Relaxed structures from a DFT study of C2H5 adsorbed on Ru/Si-terminated CsCl-type RuSi(110)

They can include metastable forms and reference structures, such as a clean host or a free molecule. Learned potentials proposed many of the starting structures, and made any amorphous part.

A slab (C2H5Ru32Si32), relaxed in rev-vdW-DF2 with the first 32 atoms held:
71
Lattice="10.1525 0 0 -3.3842 9.5719 0 0 0 25" pbc="T T F"
Ru 0.846 1.196 6
Si 3.384 1.196 6
Ru 5.922 1.196 6
Si 8.46 1.196 6
Si 0 3.59 6
Ru 2.538 3.59 6
Si 5.076 3.59 6
Ru 7.614 3.59 6
Ru -0.846 5.982 6
Si 1.692 5.982 6
Ru 4.23 5.982 6
Si 6.768 5.982 6
Si -1.692 8.375 6
Ru 0.846 8.375 6
Si 3.384 8.375 6
Ru 5.922 8.375 6
Si 0 0 8.072
Ru 2.538 0 8.072
Si 5.076 0 8.072
Ru 7.614 0 8.072
Ru -0.846 2.393 8.072
Si 1.692 2.393 8.072
Ru 4.23 2.393 8.072
Si 6.768 2.393 8.072
Si -1.692 4.786 8.072
Ru 0.846 4.786 8.072
Si 3.384 4.786 8.072
Ru 5.922 4.786 8.072
Ru -2.538 7.179 8.072
Si 0 7.179 8.072
Ru 2.538 7.179 8.072
Si 5.076 7.179 8.072
Ru 0.844 1.194 10.093
Ru 5.951 1.176 10.107
Ru 2.538 3.588 10.085
Ru 7.612 3.587 10.095
Ru -0.847 5.982 10.086
Ru 4.233 5.983 10.094
Ru 0.845 8.379 10.093
Ru 5.893 8.394 10.108
Si 3.382 1.196 10.181
Si 8.47 1.211 10.205
Si 0.003 3.593 10.178
Si 5.078 3.592 10.182
Si 1.69 5.98 10.177
Si 6.766 5.981 10.182
Si -1.69 8.377 10.182
Si 3.377 8.363 10.207
Ru 2.535 0.004 12.134
Ru -0.831 2.416 12.129
Ru 4.234 2.391 12.114
Ru 0.848 4.788 12.121
Ru 5.922 4.788 12.136
Ru -2.536 7.177 12.116
Ru 2.522 7.16 12.126
Si 5.069 0.001 12.236
Ru 7.617 0 12.244
Si 6.764 2.396 12.248
Si 6.77 9.564 12.23
Si 1.705 2.403 12.279
Si -1.687 4.798 12.276
Si 3.383 4.774 12.277
Si -0.01 7.175 12.279
Si 5.08 7.178 12.252
C 7.477 0.041 14.456
H 6.575 0.616 14.708
H 3.9 8.574 14.762
H 8.902 1.646 14.909
H 9.594 0.016 15.03
C 8.68 0.605 15.201
H 8.486 0.603 16.29

A slab (C2H5Ru32Si32), relaxed in rev-vdW-DF2 with the first 32 atoms held:
71
Lattice="10.1525 0 0 -3.3842 9.5719 0 0 0 25" pbc="T T F"
Ru 0.846 1.196 6
Si 3.384 1.196 6
Ru 5.922 1.196 6
Si 8.46 1.196 6
Si 0 3.59 6
Ru 2.538 3.59 6
Si 5.076 3.59 6
Ru 7.614 3.59 6
Ru -0.846 5.982 6
Si 1.692 5.982 6
Ru 4.23 5.982 6
Si 6.768 5.982 6
Si -1.692 8.375 6
Ru 0.846 8.375 6
Si 3.384 8.375 6
Ru 5.922 8.375 6
Si 0 0 8.072
Ru 2.538 0 8.072
Si 5.076 0 8.072
Ru 7.614 0 8.072
Ru -0.846 2.393 8.072
Si 1.692 2.393 8.072
Ru 4.23 2.393 8.072
Si 6.768 2.393 8.072
Si -1.692 4.786 8.072
Ru 0.846 4.786 8.072
Si 3.384 4.786 8.072
Ru 5.922 4.786 8.072
Ru -2.538 7.179 8.072
Si 0 7.179 8.072
Ru 2.538 7.179 8.072
Si 5.076 7.179 8.072
Ru 0.828 1.171 10.046
Ru 2.556 3.616 10.045
Ru 5.925 1.193 10.087
Ru 7.611 3.595 10.087
Ru -0.851 5.984 10.088
Ru 4.236 5.99 10.095
Ru 0.852 8.374 10.086
Ru 5.917 8.367 10.093
Si 3.354 1.218 10.195
Si 8.464 1.197 10.179
Si 0.029 3.569 10.198
Si 5.073 3.591 10.18
Si 1.694 5.981 10.179
Si 6.762 5.988 10.188
Si -1.694 8.379 10.179
Si 3.392 8.372 10.188
Ru 2.531 0.014 12.123
Ru 7.625 0.01 12.129
Ru -0.832 2.389 12.124
Ru 4.214 2.396 12.122
Ru 0.857 4.775 12.123
Ru 5.914 4.779 12.13
Ru -2.533 7.192 12.13
Ru 2.535 7.17 12.129
Si 8.447 4.796 12.223
Si 1.707 9.563 12.227
Si 0.048 0.069 12.284
Si 6.767 2.393 12.273
Si 3.341 4.725 12.274
Si 0.002 7.18 12.272
Si 5.078 7.181 12.251
Si 1.682 2.378 12.926
C 1.743 2.388 14.854
H 2.776 2.658 15.132
H 1.596 1.343 15.177
H 0.87 4.365 15.178
H -0.303 3.039 15.259
C 0.73 3.324 15.515
H 0.829 3.307 16.612

A slab (C2H5Ru32Si32), relaxed in rev-vdW-DF2 with the first 32 atoms held:
71
Lattice="10.1525 0 0 -3.3842 9.5719 0 0 0 25" pbc="T T F"
Ru 0.846 1.196 6
Si 3.384 1.196 6
Ru 5.922 1.196 6
Si 8.46 1.196 6
Si 0 3.59 6
Ru 2.538 3.59 6
Si 5.076 3.59 6
Ru 7.614 3.59 6
Ru -0.846 5.982 6
Si 1.692 5.982 6
Ru 4.23 5.982 6
Si 6.768 5.982 6
Si -1.692 8.375 6
Ru 0.846 8.375 6
Si 3.384 8.375 6
Ru 5.922 8.375 6
Si 0 0 8.072
Ru 2.538 0 8.072
Si 5.076 0 8.072
Ru 7.614 0 8.072
Ru -0.846 2.393 8.072
Si 1.692 2.393 8.072
Ru 4.23 2.393 8.072
Si 6.768 2.393 8.072
Si -1.692 4.786 8.072
Ru 0.846 4.786 8.072
Si 3.384 4.786 8.072
Ru 5.922 4.786 8.072
Ru -2.538 7.179 8.072
Si 0 7.179 8.072
Ru 2.538 7.179 8.072
Si 5.076 7.179 8.072
Ru 0.874 1.176 10.107
Ru 5.921 1.194 10.093
Ru 2.536 3.587 10.095
Ru 7.614 3.588 10.085
Ru -0.843 5.983 10.094
Ru 4.229 5.982 10.086
Ru 0.817 8.394 10.108
Ru 5.921 8.379 10.093
Si 3.393 1.21 10.205
Si 8.459 1.196 10.181
Si 0.002 3.592 10.182
Si 5.079 3.593 10.178
Si 1.69 5.981 10.182
Si 6.767 5.98 10.177
Si -1.699 8.363 10.207
Si 3.386 8.377 10.181
Ru 7.612 0.005 12.133
Ru -0.842 2.391 12.114
Ru 4.246 2.416 12.129
Ru 0.846 4.788 12.136
Ru 5.924 4.788 12.121
Ru 2.54 7.177 12.116
Ru 7.598 7.16 12.126
Ru 2.54 0 12.243
Si 10.145 0.001 12.235
Si 1.688 2.397 12.248
Si 1.694 9.565 12.23
Si 6.782 2.403 12.28
Si 3.389 4.799 12.275
Si 8.459 4.774 12.277
Si 0.004 7.179 12.252
Si 5.066 7.175 12.279
C 2.391 0.04 14.454
H 1.49 0.619 14.704
H -1.192 8.575 14.759
H 3.82 1.64 14.916
H 4.507 0.007 15.035
C 3.594 0.6 15.204
H 3.395 0.595 16.292

A slab (C2H5Ru32Si32), relaxed in rev-vdW-DF2 with the first 32 atoms held:
71
Lattice="10.1525 0 0 -3.3842 9.5719 0 0 0 25" pbc="T T F"
Ru 0.846 1.196 6
Si 3.384 1.196 6
Ru 5.922 1.196 6
Si 8.46 1.196 6
Si 0 3.59 6
Ru 2.538 3.59 6
Si 5.076 3.59 6
Ru 7.614 3.59 6
Ru -0.846 5.982 6
Si 1.692 5.982 6
Ru 4.23 5.982 6
Si 6.768 5.982 6
Si -1.692 8.375 6
Ru 0.846 8.375 6
Si 3.384 8.375 6
Ru 5.922 8.375 6
Si 0 0 8.072
Ru 2.538 0 8.072
Si 5.076 0 8.072
Ru 7.614 0 8.072
Ru -0.846 2.393 8.072
Si 1.692 2.393 8.072
Ru 4.23 2.393 8.072
Si 6.768 2.393 8.072
Si -1.692 4.786 8.072
Ru 0.846 4.786 8.072
Si 3.384 4.786 8.072
Ru 5.922 4.786 8.072
Ru -2.538 7.179 8.072
Si 0 7.179 8.072
Ru 2.538 7.179 8.072
Si 5.076 7.179 8.072
Ru 0.828 1.171 10.046
Ru 2.557 3.615 10.046
Ru 5.926 1.192 10.087
Ru 7.612 3.594 10.087
Ru -0.851 5.984 10.087
Ru 4.236 5.991 10.093
Ru 0.851 8.375 10.087
Ru 5.917 8.368 10.095
Si 3.355 1.217 10.198
Si 8.464 1.195 10.18
Si 0.03 3.568 10.195
Si 5.073 3.59 10.179
Si 1.694 5.98 10.179
Si 6.761 5.987 10.188
Si -1.694 8.378 10.179
Si 3.391 8.37 10.188
Ru 2.527 0.011 12.124
Ru 7.623 0.007 12.13
Ru -0.83 2.391 12.123
Ru 4.216 2.398 12.124
Ru 0.854 4.771 12.123
Ru 5.912 4.777 12.129
Ru -2.534 7.188 12.129
Ru 2.533 7.167 12.13
Si 8.445 4.795 12.227
Si 1.706 9.562 12.222
Si 0.045 0.063 12.277
Si 6.769 2.393 12.273
Si 3.337 4.719 12.281
Si -0.001 7.178 12.272
Si 5.075 7.178 12.252
Si 1.696 2.401 12.924
C 1.653 2.404 14.853
H 0.642 2.071 15.143
H 2.649 0.489 15.189
H 3.741 1.884 15.235
H 1.737 3.459 15.166
C 2.73 1.541 15.51
H 2.649 1.568 16.608

A slab (C2H5Ru32Si32), relaxed in rev-vdW-DF2 with the first 32 atoms held:
71
Lattice="10.1525 0 0 -3.3842 9.5719 0 0 0 25" pbc="T T F"
Ru 0.846 1.196 6
Si 3.384 1.196 6
Ru 5.922 1.196 6
Si 8.46 1.196 6
Si 0 3.59 6
Ru 2.538 3.59 6
Si 5.076 3.59 6
Ru 7.614 3.59 6
Ru -0.846 5.982 6
Si 1.692 5.982 6
Ru 4.23 5.982 6
Si 6.768 5.982 6
Si -1.692 8.375 6
Ru 0.846 8.375 6
Si 3.384 8.375 6
Ru 5.922 8.375 6
Si 0 0 8.072
Ru 2.538 0 8.072
Si 5.076 0 8.072
Ru 7.614 0 8.072
Ru -0.846 2.393 8.072
Si 1.692 2.393 8.072
Ru 4.23 2.393 8.072
Si 6.768 2.393 8.072
Si -1.692 4.786 8.072
Ru 0.846 4.786 8.072
Si 3.384 4.786 8.072
Ru 5.922 4.786 8.072
Ru -2.538 7.179 8.072
Si 0 7.179 8.072
Ru 2.538 7.179 8.072
Si 5.076 7.179 8.072
Ru 0.828 1.17 10.045
Ru 2.556 3.615 10.046
Ru 5.925 1.191 10.087
Ru 7.611 3.593 10.087
Ru -0.852 5.983 10.087
Ru 4.235 5.99 10.094
Ru 0.851 8.374 10.087
Ru 5.916 8.367 10.094
Si 3.355 1.217 10.198
Si 8.464 1.195 10.179
Si 0.03 3.568 10.195
Si 5.073 3.59 10.179
Si 1.694 5.98 10.179
Si 6.761 5.987 10.188
Si -1.694 8.378 10.179
Si 3.391 8.37 10.188
Ru 2.528 0.012 12.124
Ru 7.624 0.008 12.13
Ru -0.83 2.391 12.123
Ru 4.216 2.398 12.124
Ru 0.854 4.772 12.123
Ru 5.913 4.778 12.129
Ru -2.534 7.19 12.129
Ru 2.533 7.168 12.13
Si 8.446 4.796 12.227
Si 1.707 9.562 12.222
Si 0.046 0.065 12.278
Si 6.769 2.394 12.273
Si 3.338 4.72 12.28
Si -0.001 7.178 12.272
Si 5.075 7.179 12.251
Si 1.695 2.398 12.925
C 1.659 2.41 14.854
H 0.65 2.072 15.149
H 2.667 0.503 15.2
H 3.751 1.905 15.226
H 1.736 3.468 15.161
C 2.744 1.558 15.511
H 2.669 1.595 16.61
